Relaxed structures from a DFT study of O at the Σ11 (332)[1-10] symmetric tilt grain boundary in bcc Mo

They can include metastable forms and reference structures, such as a clean host or a free molecule. Learned potentials proposed many of the starting structures, and made any amorphous part.

A periodic cell (Mo152O), relaxed in r2SCAN with the first 24 atoms held:
153
Lattice="8.9117 5.225 0 -8.9117 5.225 0 0 0 25.9668" pbc="T T T"
Mo 0 1.098 0.653
Mo -4.456 6.323 0.653
Mo 0 6.323 0.653
Mo 4.456 6.323 0.653
Mo -6.684 4.911 0.96
Mo -2.228 4.911 0.96
Mo 2.228 4.911 0.96
Mo 6.684 4.911 0.96
Mo -4.456 3.46 1.868
Mo 0 3.46 1.868
Mo 4.456 3.46 1.868
Mo 0 8.685 1.868
Mo 0 0.848 24.099
Mo -4.456 6.073 24.099
Mo 0 6.073 24.099
Mo 4.456 6.073 24.099
Mo -2.228 2.299 25.007
Mo 2.228 2.299 25.007
Mo -2.228 7.524 25.007
Mo 2.228 7.524 25.007
Mo -4.456 3.711 25.314
Mo 0 3.711 25.314
Mo 4.456 3.711 25.314
Mo 0 8.936 25.314
Mo -2.228 2.022 2.445
Mo 2.227 2.023 2.443
Mo -2.229 7.246 2.445
Mo 2.228 7.25 2.451
Mo -0.001 0.578 3.146
Mo -4.455 5.803 3.146
Mo -0.001 5.803 3.145
Mo 4.457 5.804 3.146
Mo -6.684 4.392 3.776
Mo -2.227 4.39 3.78
Mo 2.228 4.392 3.777
Mo 6.684 4.39 3.78
Mo -4.454 2.955 4.485
Mo -0.001 2.955 4.481
Mo 4.455 2.955 4.482
Mo -0.004 8.18 4.485
Mo -2.228 1.528 5.135
Mo 2.23 1.528 5.131
Mo -2.225 6.753 5.135
Mo 2.23 6.761 5.127
Mo -0.002 0.096 5.809
Mo -4.453 5.321 5.809
Mo 0 5.324 5.807
Mo 4.456 5.323 5.806
Mo -2.225 3.89 6.481
Mo 2.228 3.896 6.463
Mo -2.229 9.114 6.481
Mo 2.229 9.12 6.477
Mo 0 2.461 7.144
Mo -4.451 7.685 7.144
Mo -0.001 7.692 7.154
Mo 4.463 7.691 7.155
Mo -6.682 6.263 7.817
Mo -2.222 6.25 7.832
Mo 2.23 6.263 7.826
Mo 6.68 6.25 7.834
Mo -4.441 4.824 8.482
Mo -0.009 4.834 8.465
Mo 4.468 4.834 8.463
Mo -0.01 10.05 8.483
Mo 2.229 3.344 9.137
Mo -2.212 3.39 9.2
Mo -2.238 8.614 9.201
Mo 2.231 8.679 9.162
Mo -0.033 1.925 9.788
Mo -4.419 7.151 9.788
Mo -0.015 7.208 9.823
Mo 4.475 7.209 9.825
Mo -6.683 5.777 10.548
Mo 2.231 5.947 10.451
Mo -2.205 5.731 10.573
Mo 6.663 5.731 10.57
O 2.23 4.015 11.107
Mo 0.081 4.247 11.056
Mo 4.377 4.245 11.052
Mo -4.445 4.295 11.082
Mo -0.006 9.52 11.083
Mo 2.231 8.12 12.035
Mo -2.21 2.855 12.069
Mo -2.238 8.078 12.07
Mo 0.019 1.458 12.31
Mo -4.476 6.683 12.308
Mo 0.035 6.688 12.344
Mo 4.423 6.689 12.348
Mo 2.23 2.825 12.806
Mo -4.446 4.18 13.623
Mo -0.024 4.193 13.63
Mo 4.485 4.195 13.624
Mo -0.005 9.405 13.623
Mo -2.233 5.606 14.02
Mo 6.691 5.606 14.027
Mo -6.681 5.575 14.071
Mo 2.231 5.663 14.095
Mo -0.007 1.821 14.843
Mo -4.444 7.046 14.841
Mo -0.014 7.059 14.845
Mo 4.473 7.058 14.847
Mo -2.222 3.239 15.454
Mo 2.232 3.23 15.481
Mo -2.229 8.464 15.453
Mo 2.23 8.469 15.457
Mo -4.45 4.677 16.15
Mo -0.005 4.678 16.16
Mo 4.465 4.677 16.159
Mo 0.001 9.901 16.151
Mo -6.681 6.08 16.793
Mo -2.228 6.086 16.794
Mo 2.229 6.085 16.789
Mo 6.686 6.085 16.794
Mo 0.003 2.289 17.492
Mo -4.453 7.514 17.491
Mo -0.002 7.514 17.488
Mo 4.463 7.514 17.487
Mo -2.226 3.711 18.144
Mo -2.226 8.935 18.144
Mo 2.229 8.93 18.144
Mo 2.229 3.71 18.153
Mo -4.455 5.132 18.818
Mo 0.002 5.136 18.822
Mo 4.458 5.136 18.822
Mo 0.004 10.357 18.818
Mo -2.228 1.332 19.49
Mo 2.229 1.33 19.494
Mo -2.227 6.557 19.491
Mo 2.229 6.563 19.49
Mo -4.455 2.755 20.159
Mo -0.004 2.752 20.159
Mo 4.46 2.752 20.159
Mo 0 7.98 20.159
Mo -6.683 4.182 20.839
Mo -2.227 4.179 20.836
Mo 2.229 4.178 20.835
Mo 6.685 4.179 20.837
Mo -0.001 0.373 21.483
Mo -4.456 5.598 21.483
Mo -0.001 5.598 21.483
Mo 4.455 5.598 21.483
Mo -2.228 1.802 22.189
Mo 2.229 1.805 22.189
Mo -2.227 7.028 22.191
Mo 2.229 7.027 22.189
Mo -4.456 3.208 22.824
Mo 0 3.208 22.824
Mo 4.456 3.207 22.824
Mo -0.001 8.432 22.824
Mo -6.685 4.651 23.518
Mo -2.228 4.651 23.519
Mo 2.227 4.652 23.523
Mo 6.683 4.652 23.519

A periodic cell (Mo152O), relaxed in r2SCAN with the first 24 atoms held:
153
Lattice="8.9117 5.225 0 -8.9117 5.225 0 0 0 25.9668" pbc="T T T"
Mo 0 1.098 0.653
Mo -4.456 6.323 0.653
Mo 0 6.323 0.653
Mo 4.456 6.323 0.653
Mo -6.684 4.911 0.96
Mo -2.228 4.911 0.96
Mo 2.228 4.911 0.96
Mo 6.684 4.911 0.96
Mo -4.456 3.46 1.868
Mo 0 3.46 1.868
Mo 4.456 3.46 1.868
Mo 0 8.685 1.868
Mo 0 0.848 24.099
Mo -4.456 6.073 24.099
Mo 0 6.073 24.099
Mo 4.456 6.073 24.099
Mo -2.228 2.299 25.007
Mo 2.228 2.299 25.007
Mo -2.228 7.524 25.007
Mo 2.228 7.524 25.007
Mo -4.456 3.711 25.314
Mo 0 3.711 25.314
Mo 4.456 3.711 25.314
Mo 0 8.936 25.314
Mo -2.229 2.035 2.449
Mo -2.229 7.259 2.45
Mo 2.227 2.034 2.45
Mo 2.227 7.26 2.45
Mo -0.002 0.592 3.143
Mo -4.456 5.816 3.144
Mo 0 5.817 3.144
Mo 4.455 5.817 3.145
Mo -6.686 4.411 3.778
Mo -2.229 4.411 3.78
Mo 2.227 4.411 3.779
Mo 6.683 4.411 3.779
Mo -4.458 2.981 4.487
Mo -0.003 2.981 4.485
Mo 4.457 2.98 4.487
Mo -0.002 8.206 4.487
Mo -2.228 1.56 5.133
Mo 2.227 1.559 5.13
Mo -2.225 6.784 5.131
Mo 2.228 6.786 5.133
Mo -0.002 0.132 5.813
Mo -4.458 5.357 5.812
Mo 0.001 5.357 5.811
Mo 4.454 5.359 5.811
Mo -6.685 3.933 6.48
Mo -2.228 3.933 6.482
Mo 2.229 3.933 6.479
Mo 6.684 3.933 6.481
Mo -0.002 2.509 7.15
Mo -4.452 7.734 7.144
Mo 0.001 7.733 7.156
Mo 4.457 7.734 7.154
Mo -6.686 6.307 7.829
Mo -2.226 6.307 7.827
Mo 2.226 6.313 7.831
Mo 6.68 6.306 7.828
Mo -4.455 4.885 8.476
Mo -0.002 4.888 8.479
Mo 4.458 4.89 8.475
Mo -0.001 10.11 8.479
Mo -2.231 3.455 9.185
Mo 2.219 3.464 9.164
Mo -2.223 8.678 9.185
Mo 2.23 8.68 9.186
Mo -0.014 2.048 9.81
Mo -4.449 7.272 9.807
Mo 0.003 7.275 9.831
Mo 4.453 7.273 9.826
Mo -6.69 5.829 10.494
Mo -2.229 5.829 10.513
Mo 2.224 5.836 10.517
Mo 6.687 5.831 10.516
Mo -4.456 4.416 11.11
Mo -0.012 4.414 11.12
Mo 4.472 4.414 11.104
Mo 0.005 9.641 11.113
Mo 2.179 3.011 11.831
Mo -2.241 2.958 12.001
Mo -2.242 8.171 11.98
Mo 2.232 8.197 12.019
Mo -0.029 1.546 12.334
Mo -4.447 6.746 12.302
Mo -0.013 6.773 12.336
Mo 4.451 6.759 12.33
Mo -4.442 4.118 13.637
Mo 0.03 4.102 13.646
Mo 4.366 4.123 13.637
Mo -0.008 9.337 13.632
O 3.02 2.293 13.661
Mo -6.717 5.505 13.925
Mo -2.21 5.506 13.913
Mo 6.636 5.502 13.921
Mo 2.189 5.617 13.95
Mo -0.057 1.726 14.872
Mo -4.342 6.923 14.946
Mo -0.012 6.967 14.869
Mo 4.447 6.963 14.853
Mo -2.227 3.178 15.435
Mo -2.234 8.4 15.434
Mo 2.223 8.409 15.427
Mo 2.209 3.176 15.47
Mo -4.446 4.61 16.149
Mo 0.011 4.613 16.143
Mo 4.458 4.624 16.145
Mo 0.001 9.844 16.141
Mo -6.681 6.02 16.782
Mo -2.201 6.018 16.809
Mo 2.229 6.03 16.785
Mo 6.674 6.028 16.779
Mo 0.002 2.238 17.486
Mo -4.447 7.466 17.5
Mo 0.004 7.463 17.483
Mo 4.457 7.461 17.48
Mo -2.223 3.66 18.136
Mo 2.226 3.66 18.14
Mo -2.225 8.889 18.134
Mo 2.231 8.885 18.136
Mo -4.453 5.09 18.814
Mo 0.01 5.089 18.819
Mo 4.459 5.094 18.815
Mo 0.004 10.317 18.807
Mo -6.681 6.518 19.488
Mo -2.22 6.519 19.491
Mo 2.231 6.521 19.482
Mo 6.686 6.518 19.482
Mo -4.452 2.721 20.155
Mo 0.001 2.72 20.156
Mo 4.462 2.721 20.16
Mo 0.003 7.947 20.155
Mo -6.682 4.153 20.832
Mo -2.224 4.151 20.831
Mo 2.232 4.15 20.835
Mo 6.689 4.154 20.831
Mo 0 0.351 21.48
Mo -4.455 5.576 21.482
Mo 0.003 5.576 21.481
Mo 4.457 5.577 21.479
Mo -2.227 1.783 22.188
Mo 2.23 1.784 22.187
Mo -2.224 7.008 22.191
Mo 2.23 7.009 22.187
Mo -4.455 3.195 22.82
Mo 0 3.194 22.822
Mo 4.458 3.195 22.82
Mo 0 8.419 22.82
Mo -6.684 4.64 23.518
Mo -2.227 4.64 23.518
Mo 2.229 4.641 23.519
Mo 6.685 4.641 23.518

A periodic cell (Mo152O), relaxed in r2SCAN with the first 24 atoms held:
153
Lattice="8.9117 5.225 0 -8.9117 5.225 0 0 0 25.9668" pbc="T T T"
Mo 0 1.098 0.653
Mo -4.456 6.323 0.653
Mo 0 6.323 0.653
Mo 4.456 6.323 0.653
Mo -6.684 4.911 0.96
Mo -2.228 4.911 0.96
Mo 2.228 4.911 0.96
Mo 6.684 4.911 0.96
Mo -4.456 3.46 1.868
Mo 0 3.46 1.868
Mo 4.456 3.46 1.868
Mo 0 8.685 1.868
Mo 0 0.848 24.099
Mo -4.456 6.073 24.099
Mo 0 6.073 24.099
Mo 4.456 6.073 24.099
Mo -2.228 2.299 25.007
Mo 2.228 2.299 25.007
Mo -2.228 7.524 25.007
Mo 2.228 7.524 25.007
Mo -4.456 3.711 25.314
Mo 0 3.711 25.314
Mo 4.456 3.711 25.314
Mo 0 8.936 25.314
Mo -2.232 2.002 2.439
Mo 2.225 2.005 2.445
Mo -2.23 7.229 2.44
Mo 2.226 7.23 2.445
Mo -0.004 0.558 3.148
Mo -4.459 5.784 3.15
Mo 4.45 5.783 3.149
Mo -0.003 5.784 3.15
Mo -6.685 4.361 3.783
Mo -2.231 4.363 3.781
Mo 2.223 4.359 3.779
Mo 6.681 4.36 3.781
Mo -4.462 2.923 4.484
Mo -0.008 2.92 4.48
Mo 4.451 2.921 4.484
Mo -0.008 8.146 4.483
Mo -2.238 1.488 5.131
Mo 2.227 1.486 5.137
Mo -2.231 6.711 5.14
Mo 2.225 6.713 5.144
Mo -0.003 0.046 5.811
Mo -4.461 5.276 5.817
Mo -0.003 5.277 5.809
Mo 4.442 5.272 5.805
Mo -2.235 3.844 6.484
Mo 2.225 3.836 6.488
Mo -2.238 9.063 6.482
Mo 2.221 9.063 6.483
Mo -0.011 2.408 7.13
Mo -4.458 7.629 7.15
Mo -0.002 7.626 7.154
Mo 4.451 7.63 7.154
Mo -6.69 6.181 7.844
Mo -2.224 6.189 7.841
Mo 2.223 6.192 7.84
Mo 6.647 6.18 7.807
Mo -4.461 4.768 8.486
Mo -0.005 4.77 8.48
Mo 4.442 4.761 8.486
Mo -0.01 9.981 8.472
Mo -2.228 3.327 9.188
Mo 2.245 3.319 9.168
Mo -2.232 8.55 9.188
Mo 2.227 8.553 9.201
Mo -0.141 1.836 9.693
Mo -4.397 7.101 9.785
Mo -0.001 7.113 9.802
Mo 4.465 7.119 9.791
Mo -6.644 5.632 10.649
Mo -2.181 5.63 10.644
Mo 6.664 5.637 10.64
Mo 2.254 5.731 10.609
O 1.423 2.395 10.961
Mo -4.446 4.214 11.016
Mo 0.07 4.223 11.006
Mo 4.434 4.202 11.002
Mo -0.024 9.435 11.002
Mo 0.026 1.481 12.309
Mo -4.418 6.729 12.302
Mo 0.027 6.714 12.304
Mo 4.464 6.723 12.3
Mo -2.208 2.858 12.601
Mo -2.191 8.104 12.57
Mo 2.241 8.136 12.56
Mo 2.311 2.909 12.807
Mo 0.028 9.539 13.545
Mo -4.433 4.305 13.555
Mo 0.01 4.304 13.568
Mo 4.494 4.303 13.551
Mo -6.653 5.724 14.122
Mo -2.206 5.723 14.099
Mo 2.254 5.731 14.103
Mo 6.712 5.728 14.093
Mo 0.01 1.928 14.821
Mo -4.414 7.152 14.831
Mo 0.022 7.16 14.807
Mo 4.474 7.158 14.804
Mo -2.2 8.556 15.447
Mo 2.246 8.554 15.449
Mo -2.21 3.326 15.451
Mo 2.26 3.336 15.477
Mo 0.021 9.983 16.148
Mo -4.434 4.755 16.151
Mo 0.017 4.76 16.156
Mo 4.479 4.758 16.151
Mo -6.665 6.164 16.799
Mo -2.205 6.164 16.799
Mo 2.245 6.171 16.796
Mo 6.698 6.165 16.799
Mo 0.012 2.361 17.49
Mo -4.435 7.587 17.486
Mo 0.017 7.588 17.48
Mo 4.472 7.586 17.479
Mo -2.213 3.774 18.145
Mo 2.24 3.773 18.148
Mo -2.212 8.999 18.143
Mo 2.242 9 18.145
Mo -4.443 5.194 18.818
Mo 0.013 5.196 18.82
Mo 4.468 5.194 18.821
Mo 0.013 10.419 18.818
Mo -2.22 1.386 19.494
Mo 2.239 1.387 19.497
Mo -2.216 6.613 19.493
Mo 2.239 6.614 19.492
Mo -4.447 2.799 20.156
Mo 0.007 2.798 20.157
Mo 4.467 2.799 20.158
Mo 0.009 8.025 20.156
Mo -6.676 4.22 20.837
Mo -2.221 4.221 20.836
Mo 2.236 4.221 20.837
Mo 6.691 4.221 20.837
Mo 0.004 0.405 21.484
Mo -4.45 5.63 21.485
Mo 0.005 5.63 21.484
Mo 4.46 5.631 21.484
Mo -2.224 1.83 22.188
Mo 2.233 1.83 22.188
Mo -2.223 7.055 22.19
Mo 2.233 7.055 22.189
Mo -4.453 3.227 22.824
Mo 0.004 3.227 22.825
Mo 4.459 3.227 22.824
Mo 0.003 8.452 22.824
Mo -6.683 4.666 23.517
Mo -2.227 4.666 23.518
Mo 2.229 4.666 23.519
Mo 6.685 4.666 23.518

A periodic cell (Mo152O), relaxed in r2SCAN with the first 24 atoms held:
153
Lattice="8.9117 5.225 0 -8.9117 5.225 0 0 0 25.9668" pbc="T T T"
Mo 0 1.098 0.653
Mo -4.456 6.323 0.653
Mo 0 6.323 0.653
Mo 4.456 6.323 0.653
Mo -6.684 4.911 0.96
Mo -2.228 4.911 0.96
Mo 2.228 4.911 0.96
Mo 6.684 4.911 0.96
Mo -4.456 3.46 1.868
Mo 0 3.46 1.868
Mo 4.456 3.46 1.868
Mo 0 8.685 1.868
Mo 0 0.848 24.099
Mo -4.456 6.073 24.099
Mo 0 6.073 24.099
Mo 4.456 6.073 24.099
Mo -2.228 2.299 25.007
Mo 2.228 2.299 25.007
Mo -2.228 7.524 25.007
Mo 2.228 7.524 25.007
Mo -4.456 3.711 25.314
Mo 0 3.711 25.314
Mo 4.456 3.711 25.314
Mo 0 8.936 25.314
Mo -2.228 2.01 2.448
Mo 2.227 2.013 2.445
Mo -2.228 7.236 2.448
Mo 2.226 7.236 2.44
Mo 0 0.563 3.147
Mo -4.456 5.788 3.148
Mo -0.002 5.787 3.147
Mo 4.457 5.789 3.149
Mo -6.682 4.367 3.781
Mo -2.228 4.369 3.782
Mo 2.229 4.373 3.778
Mo 6.684 4.368 3.783
Mo -4.459 2.929 4.484
Mo 0.002 2.931 4.485
Mo 4.453 2.932 4.484
Mo 0.001 8.155 4.484
Mo -2.223 1.498 5.14
Mo 2.229 1.498 5.125
Mo -2.228 6.723 5.139
Mo 2.23 6.723 5.137
Mo 0.002 0.06 5.81
Mo -4.455 5.287 5.812
Mo -0.002 5.289 5.813
Mo 4.46 5.289 5.813
Mo -2.226 3.848 6.483
Mo 2.229 3.855 6.484
Mo -2.229 9.074 6.483
Mo 2.229 9.087 6.479
Mo 0.002 2.42 7.143
Mo -4.452 7.645 7.141
Mo -0.005 7.637 7.15
Mo 4.466 7.637 7.151
Mo -6.684 6.159 7.823
Mo -2.236 6.203 7.845
Mo 6.696 6.203 7.843
Mo 2.23 6.257 7.825
Mo -4.433 4.735 8.462
Mo -0.006 4.782 8.483
Mo 4.467 4.784 8.484
Mo -0.02 9.959 8.461
Mo 2.232 3.495 9.143
Mo -2.2 3.313 9.184
Mo -2.249 8.539 9.182
Mo 2.23 8.559 9.22
O 2.232 1.552 9.809
Mo 0.057 1.853 9.8
Mo -4.511 7.081 9.8
Mo 0.002 7.103 9.8
Mo 4.46 7.105 9.8
Mo -2.239 5.704 10.566
Mo 2.231 5.662 10.62
Mo 6.702 5.705 10.568
Mo -4.402 4.171 11.002
Mo 0.003 4.204 11.047
Mo 4.459 4.206 11.048
Mo -0.047 9.394 11.004
Mo -6.683 5.438 11.456
Mo -2.216 2.84 12.122
Mo -2.229 8.065 12.114
Mo 0.04 1.487 12.333
Mo -4.489 6.71 12.331
Mo -0.007 6.678 12.313
Mo 4.469 6.677 12.31
Mo 2.235 8.094 12.652
Mo 2.234 2.98 12.784
Mo -4.484 4.266 13.552
Mo 0.004 4.269 13.589
Mo 4.465 4.269 13.589
Mo 0.04 9.489 13.554
Mo -2.238 5.653 14.043
Mo 6.705 5.653 14.043
Mo 2.233 5.733 14.099
Mo -6.679 5.7 14.166
Mo -0.021 1.904 14.839
Mo -4.425 7.129 14.838
Mo -0.01 7.133 14.814
Mo 4.476 7.132 14.81
Mo -2.231 3.303 15.43
Mo -2.214 8.527 15.43
Mo 2.234 3.305 15.477
Mo 2.234 8.521 15.473
Mo -4.449 4.73 16.152
Mo 0 4.737 16.151
Mo 4.468 4.737 16.152
Mo 0.003 9.956 16.153
Mo -6.679 6.142 16.811
Mo -2.222 6.136 16.793
Mo 2.233 6.143 16.794
Mo 6.685 6.138 16.794
Mo -0.002 2.344 17.49
Mo -4.444 7.569 17.489
Mo 0.001 7.565 17.48
Mo 4.465 7.564 17.479
Mo -2.225 3.758 18.139
Mo -2.224 8.981 18.139
Mo 2.231 3.759 18.152
Mo 2.231 8.976 18.153
Mo -4.451 5.173 18.818
Mo 0.005 5.178 18.82
Mo 4.458 5.177 18.82
Mo 0.001 10.398 18.817
Mo -2.228 1.369 19.489
Mo 2.231 1.372 19.493
Mo -2.226 6.593 19.489
Mo 2.231 6.601 19.492
Mo -4.45 2.786 20.156
Mo -0.004 2.785 20.157
Mo 4.463 2.785 20.157
Mo -0.003 8.011 20.157
Mo -6.683 4.211 20.84
Mo -2.226 4.207 20.834
Mo 2.229 4.209 20.838
Mo 6.685 4.207 20.834
Mo 0 0.397 21.485
Mo -4.457 5.621 21.486
Mo -0.001 5.621 21.483
Mo 4.456 5.621 21.483
Mo -2.227 1.821 22.188
Mo 2.229 1.825 22.188
Mo -2.228 7.046 22.189
Mo 2.229 7.048 22.188
Mo -4.455 3.221 22.824
Mo -0.001 3.221 22.824
Mo 4.456 3.221 22.823
Mo -0.002 8.446 22.824
Mo -6.685 4.661 23.52
Mo -2.228 4.661 23.517
Mo 2.227 4.662 23.519
Mo 6.683 4.661 23.518

A periodic cell (Mo152O), relaxed in r2SCAN with the first 24 atoms held:
153
Lattice="8.9117 5.225 0 -8.9117 5.225 0 0 0 25.9668" pbc="T T T"
Mo 0 1.098 0.653
Mo -4.456 6.323 0.653
Mo 0 6.323 0.653
Mo 4.456 6.323 0.653
Mo -6.684 4.911 0.96
Mo -2.228 4.911 0.96
Mo 2.228 4.911 0.96
Mo 6.684 4.911 0.96
Mo -4.456 3.46 1.868
Mo 0 3.46 1.868
Mo 4.456 3.46 1.868
Mo 0 8.685 1.868
Mo 0 0.848 24.099
Mo -4.456 6.073 24.099
Mo 0 6.073 24.099
Mo 4.456 6.073 24.099
Mo -2.228 2.299 25.007
Mo 2.228 2.299 25.007
Mo -2.228 7.524 25.007
Mo 2.228 7.524 25.007
Mo -4.456 3.711 25.314
Mo 0 3.711 25.314
Mo 4.456 3.711 25.314
Mo 0 8.936 25.314
Mo -2.232 1.998 2.442
Mo 2.226 1.998 2.443
Mo -2.231 7.226 2.443
Mo 2.223 7.223 2.436
Mo -0.001 5.779 3.147
Mo -0.003 0.552 3.151
Mo -4.462 5.778 3.15
Mo 4.451 5.778 3.151
Mo -6.686 4.348 3.785
Mo -2.234 4.354 3.776
Mo 2.227 4.356 3.782
Mo 6.68 4.353 3.783
Mo -4.472 2.909 4.478
Mo -0.005 2.911 4.477
Mo 4.45 2.914 4.486
Mo -0.004 8.138 4.482
Mo -2.233 1.473 5.139
Mo 2.224 1.479 5.143
Mo -2.237 6.703 5.138
Mo 2.228 6.698 5.153
Mo -0.003 0.032 5.811
Mo -4.462 5.263 5.816
Mo -0.011 5.266 5.799
Mo 4.449 5.264 5.815
Mo -2.265 3.815 6.456
Mo 2.224 3.822 6.484
Mo -2.227 9.048 6.488
Mo 2.222 9.05 6.485
Mo -0.004 2.385 7.139
Mo -0.004 7.614 7.148
Mo -4.461 7.62 7.159
Mo 4.443 7.609 7.154
Mo -6.686 6.177 7.838
Mo -2.242 6.172 7.843
Mo 6.685 6.169 7.841
Mo 2.249 6.177 7.866
Mo -0.132 4.708 8.367
Mo -4.457 4.756 8.485
Mo 4.507 4.752 8.469
Mo 0.012 9.978 8.478
Mo -2.251 3.295 9.197
Mo 2.276 3.323 9.231
Mo -2.178 8.509 9.213
Mo 2.243 8.576 9.19
O 1.411 5.232 9.648
Mo -0.007 1.84 9.756
Mo -4.452 7.076 9.778
Mo 0.026 7.11 9.793
Mo 4.441 7.084 9.781
Mo 6.707 5.652 10.631
Mo -2.217 5.603 10.671
Mo -6.67 5.671 10.666
Mo 0.027 4.149 10.956
Mo -4.461 4.19 11.011
Mo 4.538 4.167 10.988
Mo 0.028 9.415 11.002
Mo 2.341 5.444 11.527
Mo 0.019 1.53 12.283
Mo -4.412 6.73 12.301
Mo 0.052 6.759 12.325
Mo 4.483 6.752 12.306
Mo -2.194 2.922 12.609
Mo -2.185 8.114 12.608
Mo 2.263 8.234 12.64
Mo 2.266 2.908 12.671
Mo -4.411 4.339 13.543
Mo 0.022 4.338 13.507
Mo 4.498 4.326 13.543
Mo 0.022 9.57 13.541
Mo -6.657 5.752 14.103
Mo -2.187 5.753 14.109
Mo 6.707 5.752 14.099
Mo 2.267 5.754 14.173
Mo 0.029 1.962 14.8
Mo -4.428 7.182 14.811
Mo 0.024 7.187 14.823
Mo 4.489 7.186 14.823
Mo 2.251 3.349 15.455
Mo -2.198 3.356 15.455
Mo -2.201 8.579 15.457
Mo 2.255 8.586 15.462
Mo -4.429 4.779 16.149
Mo 0.022 10.005 16.147
Mo 0.02 4.775 16.158
Mo 4.483 4.777 16.159
Mo -6.664 6.186 16.801
Mo -2.205 6.188 16.8
Mo 2.246 6.186 16.816
Mo 6.707 6.187 16.795
Mo 0.021 2.38 17.479
Mo -4.438 7.605 17.481
Mo 0.018 7.608 17.49
Mo 4.477 7.607 17.49
Mo -2.213 3.79 18.147
Mo -2.21 9.017 18.148
Mo 2.246 9.022 18.146
Mo 2.245 3.79 18.153
Mo -4.44 5.209 18.819
Mo 0.01 5.207 18.818
Mo 4.476 5.208 18.82
Mo 0.014 10.436 18.82
Mo -2.214 1.401 19.493
Mo 2.24 1.403 19.495
Mo -2.216 6.626 19.494
Mo 2.241 6.626 19.496
Mo -4.446 2.811 20.157
Mo 0.009 2.81 20.157
Mo 4.467 2.809 20.158
Mo 0.01 8.035 20.156
Mo -6.674 4.232 20.837
Mo -2.219 4.23 20.837
Mo 2.237 4.232 20.836
Mo 6.693 4.231 20.839
Mo 0.006 0.414 21.485
Mo -4.449 5.64 21.485
Mo 0.007 5.639 21.489
Mo 4.462 5.639 21.487
Mo -2.223 1.838 22.189
Mo 2.232 1.837 22.189
Mo -2.222 7.062 22.189
Mo 2.233 7.062 22.19
Mo -4.452 3.232 22.826
Mo 0.004 3.232 22.824
Mo 4.46 3.232 22.824
Mo 0.005 8.457 22.826
Mo -6.682 4.67 23.516
Mo -2.227 4.67 23.519
Mo 2.23 4.668 23.521
Mo 6.686 4.669 23.518
